Relaxed surfaces of Y8TiN6 (R-3)

Miller indices refer to the conventional cell with roughly a = 5.9 Å, c = 25.4 Å. A slab's termination, or an adsorbate's site, needn't be the most stable one. Unless it was free, the lattice is the bulk crystal's, which may come from another functional.

A (0001) slab (12 N, 2 Ti and 16 Y atoms), relaxed in PBEsol:
30
Lattice="5.9078 0 0 -2.9539 5.1163 0 0 0 28.9859" pbc="T T F"
Y 3.955 0 7.644
Y 0.977 1.691 7.644
Y -1.977 3.425 7.644
N 1.861 0 8.944
N -0.93 1.611 8.944
N 2.024 3.505 8.944
Ti 0 0 10.177
Y 2.954 1.705 10.247
Y 0 3.411 10.247
N 3.984 0 11.64
N 0.962 1.666 11.64
N -1.992 3.45 11.64
Y 1.959 0 12.86
Y -0.979 1.697 12.86
Y 1.974 3.42 12.86
Y 0.979 1.714 16.126
Y -1.959 3.411 16.126
Y 0.98 5.107 16.126
N -0.962 1.745 17.346
N 1.924 3.411 17.346
N -0.962 5.077 17.346
Y 0 0 18.739
Y 2.954 1.705 18.739
Ti 0 3.411 18.809
N 0.93 1.8 20.042
N -1.861 3.411 20.042
N 0.93 5.022 20.042
Y -0.977 1.72 21.342
Y 1.953 3.411 21.342
Y -0.976 5.102 21.342

A (2-1-19) slab (36 N, 6 Ti and 48 Y atoms), relaxed in PBEsol:
90
Lattice="10.2326 0 0 -1.7054 12.2577 0 0 0 26.5573" pbc="T T F"
Y 8.526 11.036 7.646
Y 1.711 11.079 7.684
Y 5.111 11.082 7.684
N -0.13 9.506 8.009
N 6.951 9.506 8.008
N 3.412 9.65 8.079
Y 1.652 7.997 8.317
Y 5.169 7.998 8.314
Y 8.527 4.887 8.606
N 3.41 6.216 8.585
N 6.867 6.348 8.592
N -0.052 6.356 8.595
Ti 8.53 8.106 8.578
Y 1.674 4.786 8.692
Y 5.141 4.783 8.689
Y 5.115 1.059 9.628
Y 8.54 1.091 9.644
Y 1.695 1.081 9.651
N 1.755 11.741 9.863
N 5.07 11.744 9.862
N 8.525 11.826 9.951
Y -0.001 10.142 10.296
Ti 3.411 10.07 10.251
Y 6.822 10.143 10.295
N 8.527 8.433 10.532
N 1.782 8.504 10.552
N 5.039 8.504 10.551
Y 3.41 6.861 10.842
Y 0.018 6.848 10.871
Y 6.803 6.848 10.866
Y -0.001 3.213 11.703
Y 3.413 3.211 11.692
Y 6.82 3.217 11.69
N 1.643 1.611 11.907
N 8.587 1.615 11.901
N 5.118 1.684 11.967
Y 3.415 0.007 12.258
Y 6.82 0.008 12.256
Ti 8.526 12.243 12.257
N 3.411 10.567 12.522
N -0.073 10.677 12.622
N 6.896 10.678 12.621
Y 5.12 9.048 12.803
Y 8.529 9.046 12.827
Y 1.701 9.051 12.802
Y 5.114 5.348 13.73
Y 1.71 5.343 13.755
Y 8.524 5.345 13.754
N 3.484 3.716 13.935
N 6.747 3.715 13.936
N 0 3.826 14.035
Y 1.702 2.129 14.299
Ti 5.118 2.15 14.3
Y 8.529 2.127 14.301
N -0.002 0.452 14.59
N 3.473 0.525 14.65
N 6.762 0.521 14.656
Y -0.002 11.183 14.865
Y 3.412 11.18 14.854
Y 6.823 11.176 14.867
Y 0.001 7.532 15.715
Y 3.393 7.545 15.686
Y 6.84 7.545 15.692
N 1.629 5.889 16.005
N 8.604 5.89 16.006
N 5.116 5.96 16.025
Y 6.821 4.25 16.262
Ti 0 4.323 16.306
Y 3.412 4.251 16.262
N 5.119 2.567 16.606
N 8.574 2.649 16.695
N 1.656 2.652 16.694
Y 6.809 1.044 16.913
Y 0.001 1.076 16.929
Y 3.421 1.054 16.906
Y 1.737 9.607 17.865
Y 8.502 9.61 17.869
Ti 5.114 6.287 17.98
N 3.462 8.037 17.962
N 6.777 8.045 17.965
N 0.001 8.177 17.972
Y 5.116 9.506 17.951
Y 1.759 6.396 18.24
Y 8.475 6.395 18.243
N -0.001 4.743 18.479
N 3.541 4.887 18.548
N 6.693 4.887 18.549
Y 1.7 3.314 18.873
Y 8.532 3.311 18.873
Y 5.117 3.357 18.911

A (2-1-16) slab (30 N, 5 Ti and 40 Y atoms), relaxed in PBEsol:
75
Lattice="10.2326 0 0 3.4109 10.3259 0 0 0 25.2396" pbc="T T F"
Y 3.441 7.318 7.635
Y 10.201 7.316 7.643
Y 6.82 7.422 7.581
Y 3.41 3.327 7.847
N 11.939 8.733 7.805
N 5.176 8.879 7.84
N 8.465 8.878 7.845
Y 6.772 0.212 7.906
Y 10.282 0.213 7.904
N 1.818 1.76 7.902
N 5.008 1.764 7.901
Y 6.817 3.372 7.891
Y 10.239 3.367 7.896
N 8.526 1.88 7.984
Ti 3.413 0.238 8.182
N 3.412 0.171 10.162
N 6.909 0.246 10.198
N 10.146 0.245 10.196
Ti 8.532 1.824 10.209
N 6.871 3.536 10.164
N 10.177 3.523 10.172
Y 5.095 8.877 10.175
Y 8.549 8.876 10.179
Y 11.938 8.894 10.154
Y 1.704 1.88 10.273
Y 5.119 1.884 10.271
N 3.412 3.589 10.273
Y 1.711 5.122 10.259
Y 5.109 5.131 10.258
Y 8.526 5.123 10.257
Y 3.414 0.304 12.541
Y 6.822 0.31 12.522
Y 10.232 0.305 12.524
N 8.527 1.857 12.559
Ti 3.411 3.566 12.62
Y 6.829 3.568 12.619
Y 10.225 3.564 12.62
N 1.768 5.202 12.566
N 5.051 5.204 12.564
N 1.771 1.927 12.675
N 5.053 1.93 12.674
N 8.528 5.275 12.681
Y 3.408 6.828 12.698
Y 6.823 6.827 12.716
Y 10.232 6.822 12.718
Y 1.713 2.001 14.981
Y 5.111 2.009 14.98
Y 8.528 2.009 14.983
N 3.41 3.542 14.967
Y 11.935 5.248 14.969
Y 5.118 5.251 14.967
Ti 8.522 5.308 15.031
N 6.908 6.887 15.043
N 10.145 6.886 15.042
N 6.877 3.609 15.068
N 10.183 3.596 15.075
N 3.409 6.96 15.078
Y 5.137 8.58 15.065
Y 8.527 8.563 15.085
Y 11.917 8.581 15.06
Ti 3.409 6.894 17.058
Y 6.816 3.765 17.344
Y 10.237 3.759 17.348
N 8.529 5.251 17.255
N 1.814 5.368 17.339
N 5.004 5.372 17.338
Y 6.772 6.919 17.336
Y 10.282 6.92 17.334
Y 3.412 3.805 17.393
N 5.057 8.579 17.399
N 12 8.579 17.394
N 8.526 8.725 17.435
Y 6.791 10.14 17.605
Y 10.264 10.141 17.597
Y 3.412 10.035 17.658

A (01-18) slab (24 N, 4 Ti and 32 Y atoms), relaxed in PBEsol:
60
Lattice="5.9078 0 0 0 16.0582 0 0 0 29.6237" pbc="T T F"
Y 0.679 13.612 7.866
Y 3.901 11.992 8.589
N 4.891 13.909 9.072
Y 0.938 10.596 9.447
N 1.833 12.756 9.636
Y 2.888 14.761 9.936
Y 3.889 9.091 10.357
N 4.912 11.272 10.518
Ti 5.86 13.396 10.833
N 0.927 15.183 11.132
Y 0.977 7.689 11.254
N 1.989 9.732 11.506
Y 2.923 11.92 11.702
Y 5.173 0.228 11.889
N 4.01 14.223 11.899
Y 3.915 6.248 12.116
N 4.809 8.358 12.346
Y 5.883 10.498 12.58
N 0.946 12.714 12.866
Y 0.97 4.768 13.039
Y 1.994 14.806 13.013
N 2.004 6.97 13.187
Ti 2.938 9.025 13.416
N 3.9 11.186 13.779
Y 3.97 3.321 13.942
Y 4.902 13.367 13.888
N 4.958 5.397 14.094
Y 5.898 7.6 14.371
N 1.018 9.776 14.674
Y 0.989 1.891 14.818
Y 1.965 11.867 14.806
N 1.936 3.982 14.95
Y 2.964 6.158 15.253
N 3.904 8.361 15.53
Y 3.96 0.391 15.736
Y 4.891 10.437 15.682
N 4.961 2.572 15.844
Ti 0.016 4.733 16.208
N 0.949 6.787 16.436
Y 1.984 8.99 16.585
Y 0.96 15.01 16.61
N 2.008 1.044 16.758
Y 2.979 3.26 17.043
N 4.052 5.4 17.278
Y 4.947 7.51 17.507
Y 3.689 13.53 17.735
N 4.852 15.593 17.725
Y 0.031 1.838 17.922
N 0.965 4.026 18.118
Y 1.977 6.069 18.37
N 2.026 14.633 18.492
Ti 3.002 0.362 18.791
N 3.95 2.486 19.106
Y 4.972 4.667 19.267
Y 0.066 15.055 19.688
N 1.121 1.002 19.988
Y 2.016 3.162 20.176
N 3.971 15.907 20.551
Y 4.96 1.766 21.035
Y 2.275 0.146 21.758
